Cs5Ca2As3 (I4/mmm)

Cs5Ca2As3 was built from Rb5Ca2As3 (I4/mmm; itself a randomly generated crystal) by replacing Rb by Cs.

How was it computed?
PBE: plane-wave DFT (our DFT code), gave the structure
PBEsol0: hybrid DFT (our DFT code), at the PBE geometry
PET-MAD-S 1.6+D3(BJ): machine-learned potential, relaxed for itself
RPBE: plane-wave DFT (VASP), at the PBE geometry

Computing times, on virtual CPUs of a shared Intel Xeon (Granite Rapids) server
Method | k-points | One run
PBE (our DFT code) | 5×5×5 | 33 s on 1 CPU
RPBE (VASP) | 5×5×5 | not given
PBEsol0 (our DFT code) | 3×3×3 | 4.6 min on 2 CPUs
PET-MAD-S 1.6+D3(BJ) | n/a | under 1 s on 1 CPU
One run is the wall time to compute the 10-atom cell from scratch, at fixed geometry with those k-points, plus any analysis of its bands, orbitals and charges, which differs between methods.

Where are the atoms?
data_Cs5Ca2As3
_symmetry_space_group_name_H-M 'I4/mmm'
_symmetry_Int_Tables_number 139
_cell_length_a 5.524
_cell_length_b 5.524
_cell_length_c 26.376
_cell_angle_alpha 90
_cell_angle_beta 90
_cell_angle_gamma 90
loop_
_atom_site_label
_atom_site_fract_x
_atom_site_fract_y
_atom_site_fract_z
Ca1 0 0.5 0.25
As1 0 0 0
As2 0 0 0.301
Cs1 0 0 0.5
Cs2 0 0.5 0.1026

What does the calculation predict?
Property | Method and value
Band gap (eV) | PBE gives 0.17, PBEsol0 gives 1.20, RPBE gives 0.32
Formation energy (eV/atom) | PBE gives −0.531, PET-MAD-S 1.6+D3(BJ) gives −0.736
Volume per atom (Å³) | PBE gives 40.24, PET-MAD-S 1.6+D3(BJ) gives 38.36
Bulk modulus (GPa) | PBE gives 17, PET-MAD-S 1.6+D3(BJ) gives 22
Harmonic-mean electron mass (m_e) | RPBE gives 0.239
Harmonic-mean hole mass (m_e) | RPBE gives 0.61

The PBE gap is so narrow that the bands may be crossed or inverted.

What is known of its stability?
At 0 K, PBE finds no imaginary vibration at the zone centre.